Relaxed point defects in Ag2HgSnSe2S2 (C2)

Each is one defect in a periodic cell, named by the atoms that it adds and removes. Nearby atoms may have rearranged, and its site needn't be the most stable one. Unless it was free, the lattice is the bulk crystal's, which may come from another functional.

Ag in place of one Hg atom (Ag13Hg5S12Se12Sn6, charge -1), relaxed in r2SCAN+rVV10:
48
Lattice="4.1408 -8.7152 5.3043 4.1408 8.7152 5.3043 -5.0971 0 10.5819" pbc="T T T"
S 0.611 1.461 1.872
Ag 1.657 -3.138 3.802
Ag 1.626 2.684 3.767
Se -0.357 -1.407 4.491
Se 1.989 -4.307 6.096
Se 1.972 1.517 6.102
Ag -0.042 -0.227 6.815
S 4.764 -1.462 7.228
S -1.915 1.419 7.176
S 4.792 4.339 7.192
Sn 2.843 -2.782 7.906
Sn 2.89 3.052 7.945
Sn 2.899 -8.557 7.954
S 0.96 -1.476 8.709
S 0.976 4.323 8.694
Ag -0.934 -3.113 9.073
Ag 5.81 -0.185 9.083
Ag -0.952 2.727 9.064
Se 3.771 -4.277 9.791
Se -2.91 -1.364 9.783
Se 3.78 1.529 9.809
Hg 1.595 -5.538 10.583
Hg 1.59 0.273 10.585
Hg 1.59 6.086 10.585
Se -0.577 -4.285 11.396
Se 6.109 -1.381 11.417
Se -0.593 1.521 11.386
Ag 4.104 -3.117 12.121
Ag -2.632 -0.189 12.135
Ag 4.152 2.731 12.13
S 2.228 -1.466 12.481
S 2.22 4.328 12.488
Sn 0.296 -8.557 13.231
Sn 0.311 3.053 13.234
Sn 0.356 -2.787 13.275
S -1.571 -1.48 13.968
S 5.103 1.408 14.012
S -1.594 4.343 13.983
Ag 3.222 -0.232 14.389
Se 1.214 -4.305 15.084
Se 1.221 1.524 15.086
Ag -0.949 -5.575 15.874
Hg -0.954 0.235 15.876
Hg -0.951 6.098 15.874
Se 3.546 -1.418 16.708
Ag 1.501 -3.143 17.381
Ag 1.57 2.67 17.429
S 2.581 1.451 19.323

Ag in place of one Sn atom (Ag13Hg6S12Se12Sn5, charge -3), loosely relaxed in r2SCAN+rVV10:
48
Lattice="4.1408 -8.7152 5.3043 4.1408 8.7152 5.3043 -5.0971 0 10.5819" pbc="T T T"
S 0.807 1.418 1.966
Ag 1.5 -3.094 3.814
Ag 1.663 2.76 3.805
Se -0.304 -1.324 4.52
Hg 3.996 0.27 5.279
Hg 4.021 6.224 5.311
Hg 4.323 -5.702 5.54
Se 2.057 -4.343 6.07
Se 1.881 1.56 6.154
Ag -0.11 -0.268 6.852
S 4.73 -1.469 7.177
S -1.945 1.459 7.179
S 4.784 4.344 7.153
Ag 2.867 -8.449 7.948
Sn 2.871 -2.816 7.947
Sn 2.874 3.103 7.947
S 1.006 -1.478 8.726
S 0.962 4.341 8.746
Ag -0.905 -3.108 9.05
Ag 5.82 -0.269 9.069
Ag -0.936 2.701 9.079
Se -2.913 -1.413 9.748
Se 3.678 -4.341 9.827
Se 3.856 1.573 9.757
Hg 1.406 -5.685 10.341
Hg 1.736 0.269 10.604
Hg 1.718 6.225 10.569
Se -0.61 -4.247 11.405
Se 6.05 -1.34 11.39
Se -0.496 1.461 11.367
Ag 4.226 -3.104 12.086
Ag -2.56 -0.248 12.063
Ag 4.077 2.767 12.113
S 2.257 -1.504 12.505
S 2.171 4.361 12.486
Sn 0.321 -8.567 13.238
Sn 0.324 -2.752 13.241
Sn 0.323 3.023 13.24
S 4.928 1.408 13.939
S -1.614 -1.508 13.976
S -1.531 4.355 13.996
Ag 3.19 -0.252 14.43
Se 1.25 -4.244 15.082
Se 1.136 1.466 15.119
Se 3.556 -1.426 16.739
Ag 1.528 -3.115 17.439
Ag 1.577 2.692 17.411
S 2.578 1.444 19.308

Ag in place of one Sn atom (Ag13Hg6S12Se12Sn5, charge -2, atomic moments summing to 0.8 μB), relaxed in r2SCAN+rVV10:
48
Lattice="4.1408 -8.7152 5.3043 4.1408 8.7152 5.3043 -5.0971 0 10.5819" pbc="T T T"
S 0.812 1.388 1.953
Ag 1.488 -3.077 3.836
Ag 1.645 2.736 3.806
Se -0.312 -1.272 4.504
Hg 4.01 0.258 5.269
Hg 4 6.215 5.301
Hg 4.283 -5.727 5.5
Se 2.038 -4.334 6.072
Se 1.889 1.543 6.147
Ag -0.104 -0.273 6.858
S 4.735 -1.477 7.17
S -1.931 1.447 7.198
S 4.766 4.37 7.174
Sn 2.87 -2.804 7.95
Sn 2.873 3.082 7.95
Ag 2.869 -8.382 7.95
S 0.998 -1.482 8.73
S 0.982 4.373 8.726
Ag -0.928 -3.09 9.065
Ag 5.816 -0.276 9.059
Ag -0.907 2.742 9.055
Se 3.693 -4.342 9.82
Se -2.936 -1.411 9.773
Se 3.848 1.552 9.764
Hg 1.441 -5.721 10.384
Hg 1.724 0.253 10.617
Hg 1.735 6.219 10.587
Se -0.59 -4.286 11.386
Se 6.054 -1.286 11.406
Se -0.49 1.494 11.35
Ag 4.238 -3.09 12.06
Ag -2.494 -0.218 12.07
Ag 4.106 2.745 12.108
S 2.25 -1.528 12.509
S 2.204 4.349 12.487
Sn 0.32 -8.574 13.242
Sn 0.322 -2.788 13.239
Sn 0.325 3.038 13.238
S -1.608 -1.529 13.973
S 4.919 1.373 13.951
S -1.555 4.345 13.995
Ag 3.131 -0.236 14.427
Se 1.226 -4.281 15.099
Se 1.135 1.492 15.127
Se 3.578 -1.427 16.723
Ag 1.548 -3.102 17.426
Ag 1.546 2.726 17.427
S 2.561 1.434 19.288

Hg in place of one S atom (Ag12Hg7S11Se12Sn6, charge +2), relaxed in r2SCAN+rVV10:
48
Lattice="4.1408 -8.7152 5.3043 4.1408 8.7152 5.3043 -5.0971 0 10.5819" pbc="T T T"
Hg 0.985 1.618 1.903
Ag 1.618 -3.141 3.779
Ag 1.885 3.076 4.219
Se -0.367 -1.448 4.454
Hg 4.11 0.252 5.334
Hg 4.065 6.011 5.388
Se 1.89 -4.336 6.116
Se 1.916 1.442 6.176
Ag -0.09 -0.326 6.775
S 4.751 -1.478 7.216
S -1.911 1.369 7.198
S 4.77 4.28 7.202
Sn 2.854 -2.777 7.932
Sn 2.87 3.018 7.998
S 0.958 -1.489 8.696
S 1.004 4.4 8.698
Ag -0.894 2.835 8.871
Ag -1.004 -2.986 9.136
Ag 5.695 -0.261 9.16
Se 3.683 -4.43 9.717
Se -3.029 -1.361 9.889
Se 3.784 1.519 9.853
Hg 1.496 -5.643 10.637
Hg 1.606 0.221 10.581
Hg 1.602 6.044 10.698
Se -0.535 1.689 11.257
Se -0.617 -4.297 11.384
Se 6.014 -1.462 11.435
Ag 4.083 -3.292 12.023
Ag -2.03 -0.267 11.992
Ag 4.064 2.637 12.208
S 2.28 -1.544 12.444
S 2.278 4.358 12.558
Sn 0.354 -2.779 13.202
Sn 0.295 -8.562 13.277
Sn 6.926 0.063 13.265
Sn 0.361 3.062 13.255
S -1.517 4.489 13.833
S -1.562 -1.531 14.02
S 5.05 1.352 14.039
Ag 3.096 -0.185 14.315
Se 1.208 -4.333 15.069
Se 1.18 1.512 15.114
Hg -1.139 -5.306 15.545
Se 3.59 -1.314 16.651
Ag 1.578 -2.962 17.26
Ag 1.588 2.684 17.442
S 2.487 1.373 19.347

Hg in place of one S atom (Ag12Hg7S11Se12Sn6, charge -2), relaxed in r2SCAN+rVV10:
48
Lattice="4.1408 -8.7152 5.3043 4.1408 8.7152 5.3043 -5.0971 0 10.5819" pbc="T T T"
Hg 1.889 1.438 2.803
Ag 1.461 -2.936 3.732
Se -0.51 -1.321 4.414
Ag 1.791 3.693 4.595
Hg 3.818 0.116 5.172
Hg 3.999 6.182 5.555
Hg 4.332 -6.356 5.922
Se 2.043 -4.317 5.889
Se 1.871 1.604 6.205
Ag -0.08 -0.303 6.743
S 4.634 -1.513 7.141
S -1.992 1.355 7.169
S 4.78 4.298 7.163
Sn 2.868 -8.267 7.795
Sn 2.731 -2.864 7.798
Sn 2.887 3.055 8.042
S 1.008 4.445 8.635
S 1.006 -1.403 8.672
Ag -1.096 3.123 8.736
Ag -0.993 -2.843 9.029
Ag 5.834 -0.423 9.014
Se 3.387 -4.613 9.571
Se -3.092 -1.343 9.827
Se 3.973 1.552 9.788
Hg 1.109 -5.971 10.49
Hg 1.91 0.182 10.666
Hg 1.658 6.066 10.708
Se -0.231 1.774 11.006
Se -0.673 -4.255 11.259
Se 5.907 -1.396 11.413
Ag -1.676 -0.21 11.657
Ag 4.138 -3.46 11.776
Ag 4.223 2.887 12.088
S 2.297 -1.691 12.366
S 2.224 4.327 12.588
Sn 0.36 -2.933 13.208
Sn 0.288 3.013 13.217
S -1.58 -1.564 13.746
S 4.737 1.241 13.878
S -1.451 4.583 13.862
Ag 2.911 -0.418 14.388
Se 0.912 -4.505 15.089
Se 0.981 1.39 15.069
Se 3.511 -1.482 16.675
Ag 1.409 -3.147 17.244
Ag 1.576 2.682 17.284
Sn 4.33 0.121 18.498
S 2.448 1.386 19.197

Hg in place of one S atom (Ag12Hg7S11Se12Sn6, charge +1, atomic moments summing to 0.7 μB), loosely relaxed in r2SCAN+rVV10:
48
Lattice="4.1408 -8.7152 5.3043 4.1408 8.7152 5.3043 -5.0971 0 10.5819" pbc="T T T"
Hg 1.159 1.827 1.832
Ag 1.585 -3.164 3.794
Ag 1.9 3.121 4.268
Se -0.373 -1.436 4.449
Hg 4.062 0.253 5.327
Hg 4.022 6.073 5.429
Se 1.907 -4.375 6.121
Se 1.889 1.45 6.197
Ag -0.128 -0.352 6.784
S 4.723 -1.495 7.21
S -1.932 1.372 7.2
S 4.79 4.272 7.178
Sn 2.893 -8.528 7.894
Sn 2.842 -2.809 7.945
Sn 2.884 3.034 7.992
S 0.966 -1.484 8.704
S 1.031 4.407 8.71
Ag -0.884 2.849 8.843
Ag -1.019 -2.96 9.138
Ag 5.706 -0.332 9.167
Se 3.651 -4.455 9.738
Se 3.839 1.532 9.824
Se -3.036 -1.349 9.906
Hg 1.426 -5.721 10.547
Hg 1.653 0.261 10.556
Hg 1.631 6.095 10.704
Se -0.487 1.696 11.245
Se -0.625 -4.3 11.373
Se 5.978 -1.462 11.476
Ag 4.039 -3.311 12.049
Ag -2.01 -0.248 11.992
Ag 4.046 2.617 12.205
S 2.256 -1.527 12.415
S 2.281 4.355 12.569
Sn 0.337 -2.76 13.175
Sn 0.285 -8.57 13.284
Sn 0.37 3.057 13.266
S -1.475 4.509 13.872
S -1.593 -1.542 14.012
S 4.998 1.288 14.029
Ag 3.086 -0.283 14.36
Se 1.228 -4.289 15.026
Se 1.158 1.465 15.112
Hg -1.095 -5.319 15.555
Se 3.567 -1.369 16.71
Ag 1.523 -3.031 17.295
Ag 1.607 2.652 17.425
S 2.475 1.361 19.355

Hg in place of one S atom (Ag12Hg7S11Se12Sn6, charge -1, atomic moments summing to 0.7 μB), loosely relaxed in r2SCAN+rVV10:
48
Lattice="4.1408 -8.7152 5.3043 4.1408 8.7152 5.3043 -5.0971 0 10.5819" pbc="T T T"
Hg 1.828 1.585 2.594
Ag 1.486 -2.911 3.655
Se -0.404 -1.156 4.228
Ag 1.827 3.621 4.587
Hg 3.956 0.193 5.251
Hg 3.971 6.128 5.549
Hg 3.926 -6.232 5.859
Se 1.915 -4.214 5.895
Se 1.895 1.55 6.187
Ag -0.095 -0.362 6.669
S 4.677 -1.53 7.165
S -1.958 1.334 7.194
S 4.752 4.259 7.183
Sn 2.765 -8.245 7.602
Sn 2.745 -2.831 7.833
Sn 2.871 2.994 8.065
S 0.972 -1.403 8.657
S 1.026 4.429 8.672
Ag -1.052 3.056 8.795
Ag 5.836 -0.374 9.023
Ag -1 -2.882 9.054
Se 3.42 -4.61 9.571
Se 3.905 1.491 9.844
Se -3.093 -1.362 9.894
Hg 1.192 -5.957 10.524
Hg 1.75 6.231 10.557
Hg 1.858 0.052 10.733
Se -0.223 1.725 11.057
Se -0.66 -4.291 11.281
Se 5.856 -1.449 11.383
Ag 4.122 -3.538 11.832
Ag -1.665 -0.263 11.75
Ag 4.142 2.9 12.091
S 2.264 -1.807 12.476
S 2.219 4.434 12.5
Sn 0.331 3.08 13.184
Sn 0.305 -3.034 13.296
S -1.527 -1.549 13.87
S 4.764 1.287 13.878
S -1.447 4.583 13.858
Ag 2.976 -0.391 14.363
Se 1.062 1.447 15.022
Se 0.903 -4.612 15.185
Se 3.576 -1.454 16.66
Ag 1.478 -3.105 17.219
Ag 1.573 2.681 17.295
Sn 4.371 0.094 18.543
S 2.477 1.385 19.2

Hg in place of one Se atom (Ag12Hg7S12Se11Sn6, charge +2), loosely relaxed in r2SCAN+rVV10:
48
Lattice="4.1408 -8.7152 5.3043 4.1408 8.7152 5.3043 -5.0971 0 10.5819" pbc="T T T"
S 0.556 1.585 1.969
Ag 1.716 -3.06 3.633
Ag 1.77 2.556 3.846
Se -0.352 -1.442 4.439
Hg 4.134 5.992 5.356
Se 1.936 -4.222 6.024
Se 1.932 1.465 6.152
Ag -0.049 -0.371 6.774
S 4.835 -1.516 7.119
S 4.839 4.266 7.168
S -1.837 1.324 7.269
Sn 2.864 -2.678 7.811
Sn 2.88 -8.581 7.96
Sn 2.939 3.012 7.957
S 1.08 -1.376 8.716
S 1.015 4.276 8.7
Ag -0.966 -2.768 8.892
Ag 5.764 -0.092 8.854
Ag -0.911 2.721 9.087
Se 3.844 1.531 9.828
Se -2.952 -1.329 9.914
Hg 3.819 -4.341 10.011
Hg 1.614 6.044 10.624
Hg 1.642 0.406 10.658
Hg 1.233 -5.924 10.83
Se -0.554 -4.097 11.227
Se 6.157 -1.239 11.251
Se -0.568 1.549 11.407
Ag 4.135 2.79 12.111
Ag -2.647 0.004 12.188
Ag 4.383 -2.786 12.411
S 2.282 -1.509 12.385
S 2.236 4.361 12.535
Sn 0.377 -2.745 13.239
Sn 0.306 -8.624 13.288
Sn 0.336 3.059 13.269
S -1.534 -1.43 13.915
S 5.099 1.436 13.963
S -1.613 4.32 14.004
Ag 3.213 -0.24 14.299
Se 1.231 -4.309 15.066
Se 1.238 1.474 15.082
Hg -0.994 -5.485 15.821
Hg -0.977 0.308 15.849
Se 3.588 -1.369 16.663
Ag 1.76 2.787 17.291
Ag 1.667 -3.125 17.368
S 2.587 1.486 19.244

Hg in place of one Se atom (Ag12Hg7S12Se11Sn6, charge -2), relaxed in r2SCAN+rVV10:
48
Lattice="4.1408 -8.7152 5.3043 4.1408 8.7152 5.3043 -5.0971 0 10.5819" pbc="T T T"
S 0.579 1.762 2.04
Ag 1.414 -3.006 3.59
Ag 1.925 2.596 3.873
Se -0.322 -1.115 4.279
Hg 4.085 -5.514 5.315
Hg 4.061 5.95 5.254
Se 1.911 -4.17 5.901
Se 1.861 1.502 6.175
Ag -0.218 -0.315 6.774
S 4.717 -1.316 6.99
S 4.835 4.178 7.086
S -2.004 1.337 7.38
Sn 3.085 -2.956 7.938
Sn 2.936 3.002 7.969
S 0.999 -1.595 8.514
S 1.146 4.247 9.026
Ag 5.689 -0.404 9.109
Ag -0.973 2.84 9.081
Ag -1.025 -2.973 9.178
Se 3.825 1.508 9.862
Se -3.038 -1.385 9.995
Hg 1.586 0.157 10.198
Hg 4.183 -4.163 10.39
Hg 1.97 -5.626 10.604
Hg 1.908 6.304 10.724
Se 5.757 -2.127 11.069
Se -0.468 -4.378 11.318
Se -0.475 1.438 11.3
Ag -2.716 0.123 12.206
Ag 4.274 2.773 12.181
S 2.133 -1.442 12.448
S 2.326 4.399 12.516
Sn 6.787 0.209 12.822
Ag 3.853 -3.009 13.052
Sn 0.22 -2.771 13.148
Sn 0.422 3.035 13.087
Sn 0.237 -8.662 13.347
S -1.526 4.314 13.755
S -1.673 -1.454 13.863
S 5.048 1.481 14.124
Ag 3.212 -0.202 14.342
Se 1.146 -4.217 15.046
Se 1.188 1.558 15.028
Hg -1.037 0.33 15.737
Se 3.66 -1.43 16.685
Ag 1.495 -2.938 17.363
Ag 1.782 2.647 17.395
S 2.451 1.304 19.375

Hg in place of one Se atom (Ag12Hg7S12Se11Sn6, charge +1, atomic moments summing to 0.7 μB), loosely relaxed in r2SCAN+rVV10:
48
Lattice="4.1408 -8.7152 5.3043 4.1408 8.7152 5.3043 -5.0971 0 10.5819" pbc="T T T"
S 0.552 1.608 1.949
Ag 1.729 -3.053 3.616
Ag 1.823 2.563 3.809
Se -0.339 -1.433 4.398
Hg 4.049 -5.42 5.235
Hg 4.133 0.27 5.305
Hg 4.118 5.997 5.349
Se 1.93 -4.14 6.023
Se 1.941 1.478 6.139
Ag -0.083 -0.344 6.724
S 4.823 -1.489 7.1
S 4.827 4.273 7.156
S -1.869 1.315 7.293
Sn 2.879 -8.556 7.947
Sn 2.929 3.018 7.948
Sn 2.981 -2.815 8.007
S 1.072 -1.394 8.622
S 1.03 4.291 8.74
Ag -0.95 -2.801 8.908
Ag 5.735 -0.082 8.854
Ag -0.9 2.728 9.077
Se 3.809 1.541 9.832
Se -2.961 -1.344 9.908
Hg 3.833 -4.545 10.29
Hg 1.576 0.316 10.506
Hg 1.649 6.065 10.652
Hg 1.274 -5.891 10.826
Se -0.57 -4.111 11.24
Se 6.145 -1.229 11.248
Se -0.559 1.551 11.396
Ag 4.22 2.806 12.096
Ag -2.652 0.017 12.17
S 2.268 -1.491 12.372
Ag 4.387 -2.751 12.468
S 2.265 4.348 12.524
Sn 0.377 -2.74 13.222
Sn 0.354 3.061 13.249
Sn 0.285 -8.629 13.298
S -1.526 -1.414 13.894
S 5.084 1.429 13.975
S -1.596 4.347 13.955
Ag 3.184 -0.234 14.297
Se 1.223 -4.313 15.046
Se 1.228 1.495 15.076
Se 3.599 -1.371 16.656
Ag 1.622 -3.093 17.342
Ag 1.744 2.768 17.305
S 2.58 1.488 19.264

Hg in place of one Se atom (Ag12Hg7S12Se11Sn6, charge -1, atomic moments summing to 0.7 μB), loosely relaxed in r2SCAN+rVV10:
48
Lattice="4.1408 -8.7152 5.3043 4.1408 8.7152 5.3043 -5.0971 0 10.5819" pbc="T T T"
S 0.482 1.691 1.926
Ag 1.618 -3.044 3.538
Ag 1.896 2.398 3.795
Se -0.318 -1.321 4.416
Hg 4.07 5.989 5.248
Se 1.844 -4.193 5.909
Se 2.031 1.336 6.148
Ag -0.316 -0.066 6.745
S -2.119 1.583 7.071
S 4.751 4.244 7.092
S 4.634 -1.709 7.288
Sn 2.812 -8.483 7.938
Sn 2.883 2.97 7.938
Sn 2.71 -3.146 8.184
S 0.818 -1.498 8.434
S 1.043 4.229 8.903
Ag 5.668 -0.306 9.011
Ag -0.982 2.679 8.965
Ag -1.08 -2.944 9.19
Se 3.731 1.463 9.82
Se -3.042 -1.266 9.914
Hg 1.45 0.162 10.193
Hg 1.895 -5.149 10.251
Hg 4.776 -4.218 10.504
Hg 1.779 6.11 10.774
Se -0.582 -4.325 11.337
Se -0.561 1.491 11.319
Se 6.103 -1.358 11.418
Ag 4.286 2.702 12.1
S 2.14 -1.479 12.327
Ag -2.716 0.074 12.255
S 2.329 4.303 12.579
Ag 4.133 -2.748 12.839
Sn 0.263 -2.773 13.141
Sn 0.275 -8.554 13.237
Sn 0.404 2.97 13.173
S -1.578 -1.421 13.918
S -1.536 4.248 13.891
S 5.027 1.395 14.067
Ag 3.158 -0.313 14.316
Se 1.199 -4.243 15.033
Se 1.231 1.439 15.074
Hg -1.084 -5.361 15.692
Hg -0.799 0.03 16.055
Se 3.608 -1.448 16.681
Ag 1.55 -3.077 17.405
Ag 1.651 2.682 17.365
S 2.455 1.364 19.311

Hg in place of one Ag atom (Ag11Hg7S12Se12Sn6, charge +1), loosely relaxed in r2SCAN+rVV10:
48
Lattice="4.1408 -8.7152 5.3043 4.1408 8.7152 5.3043 -5.0971 0 10.5819" pbc="T T T"
S 0.656 1.448 1.894
Ag 1.624 -3.138 3.809
Ag 1.607 2.706 3.814
Se -0.346 -1.395 4.495
Hg 4.141 0.356 5.367
Hg 4.068 6.002 5.352
Se 1.955 -4.329 6.12
Se 1.933 1.519 6.129
Ag -0.057 -0.229 6.825
S 4.765 -1.479 7.167
S -1.922 1.42 7.17
S 4.795 4.307 7.213
Sn 2.87 -2.763 7.936
Sn 2.883 -8.588 7.957
Sn 2.86 3.059 7.967
S 0.947 -1.499 8.693
S 0.964 4.357 8.711
Ag -0.965 2.769 8.986
Ag -0.877 -3.176 9.1
Ag 5.737 -0.22 9.059
Se 3.775 -4.271 9.807
Se -2.953 -1.465 9.763
Se 3.794 1.54 9.808
Hg 1.593 -5.521 10.575
Hg 1.653 0.204 10.555
Hg 1.6 6.09 10.596
Se -0.515 1.594 11.315
Se -0.605 -4.331 11.423
Se 6.087 -1.366 11.399
Hg -2.475 -0.157 12.004
Ag 4.097 -3.103 12.133
Ag 4.066 2.682 12.15
S 2.223 -1.458 12.506
S 2.216 4.342 12.509
Sn 0.308 -8.551 13.231
Sn 0.325 -2.764 13.214
Sn 0.332 3.05 13.281
S -1.603 -1.462 13.991
S 5.129 1.427 14.004
S -1.597 4.313 13.993
Ag 3.289 -0.238 14.39
Se 1.223 -4.248 15.094
Se 1.242 1.473 15.076
Hg -0.971 -5.487 15.811
Se 3.556 -1.402 16.721
Ag 1.554 -3.115 17.432
Ag 1.535 2.623 17.411
S 2.544 1.41 19.326

Hg in place of one Sn atom (Ag12Hg7S12Se12Sn5, charge -2), loosely relaxed in r2SCAN+rVV10:
48
Lattice="4.1408 -8.7152 5.3043 4.1408 8.7152 5.3043 -5.0971 0 10.5819" pbc="T T T"
S 0.829 1.453 1.927
Ag 1.57 -3.124 3.793
Ag 1.663 2.753 3.823
Se -0.289 -1.385 4.562
Hg 4.023 0.283 5.279
Hg 4.058 6.205 5.304
Se 2.038 -4.337 6.083
Se 1.893 1.548 6.152
Ag -0.102 -0.247 6.874
S 4.736 -1.471 7.166
S -1.941 1.462 7.18
S 4.778 4.35 7.153
Hg 2.873 -8.469 7.943
Sn 2.872 -2.8 7.947
Sn 2.874 3.099 7.947
S 1 -1.48 8.735
S 0.966 4.346 8.744
Ag 5.809 -0.245 9.046
Ag -0.897 -3.118 9.053
Ag -0.926 2.701 9.077
Se -2.912 -1.414 9.747
Se 3.698 -4.336 9.814
Se 3.844 1.566 9.763
Hg 1.445 -5.643 10.409
Hg 1.71 0.282 10.602
Hg 1.678 6.208 10.572
Se 6.034 -1.401 11.345
Se -0.612 -4.257 11.405
Se -0.513 1.479 11.374
Ag 4.156 -3.134 12.107
Ag -2.545 -0.259 12.055
Ag 4.077 2.763 12.103
S 2.246 -1.492 12.502
S 2.183 4.363 12.486
Sn 0.321 -8.561 13.239
Sn 0.325 -2.754 13.239
Sn 0.323 3.038 13.239
S -1.602 -1.498 13.98
S 4.911 1.435 13.979
S -1.544 4.354 13.994
Ag 3.175 -0.266 14.441
Se 1.252 -4.251 15.081
Se 1.154 1.484 15.11
Hg -0.814 -5.655 16.053
Se 3.555 -1.427 16.744
Ag 1.522 -3.122 17.436
Ag 1.562 2.691 17.413
S 2.573 1.447 19.306

Hg in place of one Sn atom (Ag12Hg7S12Se12Sn5, charge -1, atomic moments summing to 0.8 μB), relaxed in r2SCAN+rVV10:
48
Lattice="4.1408 -8.7152 5.3043 4.1408 8.7152 5.3043 -5.0971 0 10.5819" pbc="T T T"
S 0.809 1.426 1.921
Ag 1.558 -3.098 3.816
Ag 1.632 2.76 3.791
Se -0.293 -1.387 4.591
Hg 4.039 0.257 5.286
Hg 4.056 6.152 5.292
Se 2.035 -4.332 6.077
Se 1.904 1.548 6.12
Ag -0.079 -0.218 6.886
S 4.741 -1.494 7.173
S -1.939 1.439 7.195
S 4.764 4.365 7.192
Hg 2.875 -8.523 7.933
Sn 2.868 3.064 7.949
Sn 2.868 -2.798 7.957
S 0.988 -1.494 8.733
S 0.981 4.377 8.711
Ag 5.79 -0.195 9.016
Ag -0.902 2.756 9.024
Ag -0.936 -3.093 9.068
Se 3.694 -4.341 9.818
Se -2.928 -1.409 9.79
Se 3.823 1.561 9.794
Hg 1.445 -5.668 10.439
Hg 1.691 0.248 10.608
Hg 1.679 6.167 10.607
Se 6.032 -1.395 11.299
Se -0.512 1.512 11.332
Se -0.609 -4.276 11.398
Ag 4.175 -3.106 12.079
Ag -2.478 -0.199 12.076
Ag 4.109 2.779 12.123
S 2.242 -1.506 12.511
S 2.191 4.348 12.498
Sn 0.321 -8.592 13.249
Sn 0.323 -2.779 13.237
Sn 0.32 3.027 13.241
S -1.595 -1.511 13.977
S 4.941 1.422 13.968
S -1.557 4.34 13.985
Ag 3.137 -0.202 14.413
Se 1.246 -4.271 15.09
Se 1.152 1.507 15.142
Hg -0.815 -5.664 16.038
Se 3.564 -1.409 16.703
Ag 1.563 -3.1 17.422
Ag 1.545 2.734 17.457
S 2.573 1.435 19.301

Sn in place of one S atom (Ag12Hg6S11Se12Sn7, charge -2), loosely relaxed in r2SCAN+rVV10:
48
Lattice="4.1408 -8.7152 5.3043 4.1408 8.7152 5.3043 -5.0971 0 10.5819" pbc="T T T"
Sn 1.252 0.983 2.197
Ag 1.464 3.704 3.358
Ag 1.465 -2.935 3.648
Se -0.73 -1.692 4.533
Se 1.568 1.48 4.877
Hg 3.874 0.283 5.199
Hg 4.109 5.937 5.707
Se 1.965 -4.071 6.026
Hg 4.205 -5.566 6.227
Ag 0.169 -0.16 6.463
S 4.614 -1.302 7.189
S -1.896 1.258 7.172
S 4.777 4.137 7.303
Sn 2.775 2.604 7.727
Sn 2.695 -2.592 7.95
S 0.877 -1.169 8.623
S 1.033 4.177 8.691
Ag -1.023 2.856 8.794
Ag 5.792 -0.003 8.963
Ag -0.84 -2.959 9.057
Se -2.988 -1.524 9.822
Se 3.495 -4.074 9.884
Se 3.916 1.653 9.944
Hg 1.539 -5.813 10.547
Hg 1.853 0.327 10.688
Hg 1.278 5.727 10.719
Se -0.544 -4.341 11.305
Se 6.067 -1.384 11.295
Se -0.345 1.719 11.267
Ag -1.73 -0.407 11.793
Ag 4.39 2.855 12.225
Ag 4.236 -3.057 12.3
S 2.207 -1.54 12.493
S 2.292 4.247 12.641
Sn 0.394 -2.967 13.25
Sn 0.286 -8.614 13.347
Sn 6.933 0.028 13.306
Sn 0.347 3.023 13.36
S -1.496 -1.658 13.934
S -1.355 4.63 13.919
S 4.933 1.265 14.035
Ag 2.963 -0.248 14.442
Se 1.181 -4.386 15.16
Se 1.091 1.505 15.276
Se 3.468 -1.36 16.757
Ag 1.392 -2.954 17.358
Ag 1.709 2.67 17.636
S 2.715 1.5 19.574

Sn in place of one S atom (Ag12Hg6S11Se12Sn7, charge -1, atomic moments summing to 0.6 μB), relaxed in r2SCAN+rVV10:
48
Lattice="4.1408 -8.7152 5.3043 4.1408 8.7152 5.3043 -5.0971 0 10.5819" pbc="T T T"
Sn 1.336 1.115 2.486
Ag 1.495 3.735 3.467
Ag 1.389 -2.974 3.723
Se -0.707 -1.609 4.562
Hg 3.993 0.127 5.227
Se 1.899 1.733 5.467
Hg 4.056 5.949 5.636
Se 2.078 -4.201 5.991
Hg 4.383 -5.678 6.123
Ag 0.294 -0.097 6.469
S -1.892 1.221 7.13
S 4.616 -1.391 7.268
S 4.779 4.162 7.252
Sn 2.762 2.843 7.802
Sn 2.676 -2.707 7.94
Sn 2.854 -8.657 7.963
S 0.827 -1.305 8.587
Ag -1.01 2.833 8.721
S 0.983 4.287 8.663
Ag 5.856 -0.02 8.963
Ag -1.009 -2.939 9.144
Se 3.781 1.518 9.801
Se 3.436 -4.195 9.882
Se -3.05 -1.411 9.91
Hg 1.394 -5.905 10.554
Hg 1.669 0.213 10.604
Hg 1.321 5.819 10.779
Se -0.415 1.759 11.224
Se -0.593 -4.351 11.335
Se 6.036 -1.351 11.3
Ag -1.759 -0.331 11.875
Ag 4.294 2.836 12.023
Ag 4.156 -3.047 12.179
S 2.163 -1.516 12.48
S 2.305 4.27 12.633
Sn 0.269 -8.579 13.336
Sn 0.372 -2.957 13.256
Sn 0.377 2.997 13.333
S -1.552 -1.682 13.948
S 4.967 1.309 13.88
S -1.314 4.624 13.901
Ag 3.124 -0.285 14.385
Se 1.265 -4.348 15.139
Se 1.145 1.42 15.183
Se 3.443 -1.33 16.755
Ag 1.402 -2.976 17.375
Ag 1.646 2.586 17.513
S 2.692 1.56 19.507
